Relaxed structures from a DFT study of Ni(PF3)2 adsorbed on Al/Ni-terminated NiAl(110)

They can include metastable forms and reference structures, such as a clean host or a free molecule. Learned potentials proposed many of the starting structures, and made any amorphous part.

A slab (Al32F6Ni33P2), relaxed in rev-vdW-DF2 with the first 32 atoms held:
73
Lattice="9.9787 0 0 -3.3262 9.408 0 0 0 25" pbc="T T F"
Ni 0 0 6
Al 2.495 0 6
Ni 4.989 0 6
Al 7.484 0 6
Al -0.832 2.352 6
Ni 1.663 2.352 6
Al 4.158 2.352 6
Ni 6.652 2.352 6
Ni -1.663 4.704 6
Al 0.832 4.704 6
Ni 3.326 4.704 6
Al 5.821 4.704 6
Al -2.495 7.056 6
Ni 0 7.056 6
Al 2.495 7.056 6
Ni 4.989 7.056 6
Al 0.832 1.176 8.037
Ni 3.326 1.176 8.037
Al 5.821 1.176 8.037
Ni 8.316 1.176 8.037
Ni 0 3.528 8.037
Al 2.495 3.528 8.037
Ni 4.989 3.528 8.037
Al 7.484 3.528 8.037
Al -0.832 5.88 8.037
Ni 1.663 5.88 8.037
Al 4.158 5.88 8.037
Ni 6.653 5.88 8.037
Ni -1.663 8.232 8.037
Al 0.832 8.232 8.037
Ni 3.326 8.232 8.037
Al 5.821 8.232 8.037
Ni 4.99 0.016 10.019
Al 7.484 0 10.036
Ni 6.638 2.347 10.019
Ni 1.661 2.366 10.049
Ni -1.65 4.706 10.049
Ni 3.313 4.702 10.049
Ni 0.003 7.043 10.049
Ni 5.004 7.061 10.019
Ni 6.652 9.392 10.019
Al 2.495 0 10.054
Al 9.143 2.346 10.053
Al 4.146 2.36 10.055
Al 0.832 4.704 10.108
Al 5.821 4.704 10.054
Al -2.483 7.048 10.055
Al 2.499 7.062 10.053
Ni 8.293 1.144 11.961
Ni 3.319 1.193 11.976
Ni -0.054 3.45 12.046
Ni 4.971 3.53 11.976
Ni 6.67 5.878 11.976
Ni 1.717 5.958 12.046
Ni -1.656 8.215 11.976
Ni 3.349 8.264 11.961
Al 0.831 1.141 12.134
Al 7.453 3.516 12.135
Al 4.189 5.892 12.135
Al 0.832 8.267 12.134
Al 5.811 1.183 12.172
Al 2.479 3.54 12.228
Al -0.816 5.868 12.228
Al 5.831 8.225 12.172
Ni 0.832 4.704 13.906
F 0.262 1.785 15.117
F 8.276 3.163 15.133
P -0.122 3.327 15.141
P 1.786 6.081 15.141
F 3.366 6.246 15.133
F 1.401 7.623 15.117
F 0.023 3.514 16.706
F 1.64 5.894 16.706

A slab (Al32F6Ni33P2), relaxed in rev-vdW-DF2 with the first 32 atoms held:
73
Lattice="9.9787 0 0 -3.3262 9.408 0 0 0 25" pbc="T T F"
Ni 0 0 6
Al 2.495 0 6
Ni 4.989 0 6
Al 7.484 0 6
Al -0.832 2.352 6
Ni 1.663 2.352 6
Al 4.158 2.352 6
Ni 6.652 2.352 6
Ni -1.663 4.704 6
Al 0.832 4.704 6
Ni 3.326 4.704 6
Al 5.821 4.704 6
Al -2.495 7.056 6
Ni 0 7.056 6
Al 2.495 7.056 6
Ni 4.989 7.056 6
Al 0.832 1.176 8.037
Ni 3.326 1.176 8.037
Al 5.821 1.176 8.037
Ni 8.316 1.176 8.037
Ni 0 3.528 8.037
Al 2.495 3.528 8.037
Ni 4.989 3.528 8.037
Al 7.484 3.528 8.037
Al -0.832 5.88 8.037
Ni 1.663 5.88 8.037
Al 4.158 5.88 8.037
Ni 6.653 5.88 8.037
Ni -1.663 8.232 8.037
Al 0.832 8.232 8.037
Ni 3.326 8.232 8.037
Al 5.821 8.232 8.037
Ni 0.014 0.005 10.019
Ni 1.663 2.337 10.019
Al -0.832 2.352 10.036
Ni 6.653 2.367 10.019
Ni 3.324 4.718 10.049
Ni 8.301 4.699 10.019
Ni 0.013 7.059 10.049
Ni 4.975 7.053 10.049
Ni 1.665 9.395 10.049
Al 7.488 0.005 10.053
Al 4.158 2.352 10.054
Al 0.828 4.699 10.053
Al 5.809 4.712 10.055
Al -2.495 7.056 10.054
Al 2.495 7.056 10.107
Al -0.82 9.4 10.055
Ni 3.334 1.16 11.976
Ni 8.338 1.208 11.961
Ni -0.023 3.496 11.961
Ni 4.982 3.544 11.976
Ni 1.61 5.806 12.047
Ni 6.634 5.881 11.976
Ni -1.645 8.231 11.976
Ni 3.379 8.306 12.047
Al 5.822 1.21 12.135
Al 2.494 3.494 12.135
Al -0.863 5.868 12.134
Al 5.852 8.244 12.134
Al 0.841 1.169 12.172
Al 7.474 3.535 12.172
Al 4.142 5.891 12.23
Al 0.848 8.221 12.229
Ni 2.496 7.055 13.912
F 6.387 0.555 15.145
F 1.869 4.142 15.124
F 5.038 8.604 15.127
F -0.061 5.568 15.152
P 1.523 5.693 15.151
P 3.459 8.425 15.15
F 1.682 5.875 16.715
F 3.333 8.22 16.714

A slab (Al32F6Ni33P2), relaxed in rev-vdW-DF2 with the first 32 atoms held:
73
Lattice="9.9787 0 0 -3.3262 9.408 0 0 0 25" pbc="T T F"
Ni 0 0 6
Al 2.495 0 6
Ni 4.989 0 6
Al 7.484 0 6
Al -0.832 2.352 6
Ni 1.663 2.352 6
Al 4.158 2.352 6
Ni 6.652 2.352 6
Ni -1.663 4.704 6
Al 0.832 4.704 6
Ni 3.326 4.704 6
Al 5.821 4.704 6
Al -2.495 7.056 6
Ni 0 7.056 6
Al 2.495 7.056 6
Ni 4.989 7.056 6
Al 0.832 1.176 8.037
Ni 3.326 1.176 8.037
Al 5.821 1.176 8.037
Ni 8.316 1.176 8.037
Ni 0 3.528 8.037
Al 2.495 3.528 8.037
Ni 4.989 3.528 8.037
Al 7.484 3.528 8.037
Al -0.832 5.88 8.037
Ni 1.663 5.88 8.037
Al 4.158 5.88 8.037
Ni 6.653 5.88 8.037
Ni -1.663 8.232 8.037
Al 0.832 8.232 8.037
Ni 3.326 8.232 8.037
Al 5.821 8.232 8.037
Ni 0.013 0.002 10.049
Ni 1.666 2.339 10.049
Ni 6.667 2.357 10.019
Ni 3.327 4.72 10.019
Al 5.821 4.704 10.036
Ni 8.315 4.689 10.019
Ni -0.002 7.069 10.049
Ni 4.975 7.051 10.019
Ni 1.65 9.406 10.049
Al 2.495 0 10.108
Al 7.484 0 10.054
Al -0.82 2.344 10.055
Al 4.162 2.358 10.053
Al 0.832 4.704 10.054
Al 2.483 7.064 10.055
Al 7.48 7.05 10.053
Ni 8.334 1.174 11.976
Ni 3.381 1.254 12.046
Ni 0.008 3.511 11.976
Ni 5.012 3.56 11.961
Ni 6.63 5.848 11.961
Ni 1.656 5.897 11.976
Ni -1.718 8.155 12.046
Ni 3.308 8.234 11.976
Al 5.853 1.188 12.135
Al 2.496 3.562 12.135
Al -0.832 5.846 12.135
Al 5.789 8.22 12.135
Al 0.848 1.164 12.228
Al 7.494 3.521 12.172
Al 4.148 5.887 12.172
Al 0.815 8.244 12.228
Ni 2.495 0 13.906
P 3.46 1.369 15.14
F 5.041 1.528 15.126
F 3.082 2.913 15.123
F -1.419 6.496 15.124
F 6.6 7.881 15.126
P -1.797 8.04 15.141
F 3.321 1.178 16.705
F -1.659 8.232 16.706

A slab (Al32F6Ni33P2), relaxed in rev-vdW-DF2 with the first 32 atoms held:
73
Lattice="9.9787 0 0 -3.3262 9.408 0 0 0 25" pbc="T T F"
Ni 0 0 6
Al 2.495 0 6
Ni 4.989 0 6
Al 7.484 0 6
Al -0.832 2.352 6
Ni 1.663 2.352 6
Al 4.158 2.352 6
Ni 6.652 2.352 6
Ni -1.663 4.704 6
Al 0.832 4.704 6
Ni 3.326 4.704 6
Al 5.821 4.704 6
Al -2.495 7.056 6
Ni 0 7.056 6
Al 2.495 7.056 6
Ni 4.989 7.056 6
Al 0.832 1.176 8.037
Ni 3.326 1.176 8.037
Al 5.821 1.176 8.037
Ni 8.316 1.176 8.037
Ni 0 3.528 8.037
Al 2.495 3.528 8.037
Ni 4.989 3.528 8.037
Al 7.484 3.528 8.037
Al -0.832 5.88 8.037
Ni 1.663 5.88 8.037
Al 4.158 5.88 8.037
Ni 6.653 5.88 8.037
Ni -1.663 8.232 8.037
Al 0.832 8.232 8.037
Ni 3.326 8.232 8.037
Al 5.821 8.232 8.037
Ni 0.014 0.005 10.019
Ni 1.663 2.337 10.019
Al -0.832 2.352 10.036
Ni 6.653 2.368 10.019
Ni 3.324 4.717 10.049
Ni 8.301 4.699 10.019
Ni 0.013 7.058 10.049
Ni 4.976 7.054 10.049
Ni 1.666 9.395 10.049
Al 7.488 0.006 10.053
Al 4.158 2.352 10.054
Al 0.827 4.698 10.053
Al 5.809 4.712 10.055
Al -2.495 7.056 10.054
Al 2.495 7.056 10.108
Al -0.82 9.4 10.055
Ni 3.334 1.159 11.976
Ni 8.338 1.208 11.961
Ni -0.023 3.496 11.961
Ni 4.982 3.545 11.976
Ni 1.609 5.803 12.046
Ni 6.634 5.882 11.976
Ni -1.645 8.23 11.976
Ni 3.381 8.309 12.046
Al 5.822 1.21 12.135
Al 2.494 3.494 12.135
Al -0.863 5.868 12.135
Al 5.853 8.244 12.135
Al 0.841 1.169 12.172
Al 7.474 3.535 12.172
Al 4.142 5.892 12.228
Al 0.848 8.22 12.228
Ni 2.495 7.056 13.906
F 6.403 0.56 15.125
F 1.907 4.144 15.124
F -0.052 5.53 15.128
P 1.53 5.688 15.141
P 3.46 8.426 15.14
F 5.041 8.589 15.124
F 1.669 5.88 16.706
F 3.325 8.232 16.705

A slab (Al32F6Ni33P2), relaxed in rev-vdW-DF2 with the first 32 atoms held:
73
Lattice="9.9787 0 0 -3.3262 9.408 0 0 0 25" pbc="T T F"
Ni 0 0 6
Al 2.495 0 6
Ni 4.989 0 6
Al 7.484 0 6
Al -0.832 2.352 6
Ni 1.663 2.352 6
Al 4.158 2.352 6
Ni 6.652 2.352 6
Ni -1.663 4.704 6
Al 0.832 4.704 6
Ni 3.326 4.704 6
Al 5.821 4.704 6
Al -2.495 7.056 6
Ni 0 7.056 6
Al 2.495 7.056 6
Ni 4.989 7.056 6
Al 0.832 1.176 8.037
Ni 3.326 1.176 8.037
Al 5.821 1.176 8.037
Ni 8.316 1.176 8.037
Ni 0 3.528 8.037
Al 2.495 3.528 8.037
Ni 4.989 3.528 8.037
Al 7.484 3.528 8.037
Al -0.832 5.88 8.037
Ni 1.663 5.88 8.037
Al 4.158 5.88 8.037
Ni 6.653 5.88 8.037
Ni -1.663 8.232 8.037
Al 0.832 8.232 8.037
Ni 3.326 8.232 8.037
Al 5.821 8.232 8.037
Ni 0 0 10.025
Ni 4.989 0 10.013
Ni 1.681 2.345 10.043
Al -0.819 2.358 10.04
Ni 6.654 2.351 10.045
Ni -1.663 4.704 10.017
Al 0.832 4.697 10.049
Ni 3.326 4.704 10.033
Al 5.821 4.711 10.049
Ni -0.002 7.058 10.045
Ni 4.971 7.063 10.043
Al 7.471 7.05 10.04
Al 2.499 0.003 10.075
Al 4.161 2.35 10.068
Al 2.492 7.058 10.068
Al 4.153 9.405 10.075
Ni 3.342 1.189 12.022
Ni 8.36 1.214 11.956
Ni 0.008 3.522 11.977
Ni 4.999 3.566 11.973
Ni 1.653 5.843 11.973
Ni 6.645 5.887 11.977
Ni -1.708 8.194 11.956
Ni 3.31 8.219 12.023
Al 5.85 1.211 12.14
Al 0.802 8.198 12.141
Al 0.847 1.169 12.161
Al 2.502 3.522 12.175
Al 7.498 3.55 12.16
Al -0.846 5.859 12.161
Al 4.15 5.887 12.175
Al 5.805 8.24 12.161
Ni 4.987 0.003 14.016
F 6.654 2.528 15.188
F -0.01 6.888 15.19
F 7.838 0.457 15.314
P 6.342 0.973 15.276
P 0.304 8.443 15.276
F -1.192 8.961 15.312
F 6.077 0.932 16.833
F 0.568 8.486 16.834
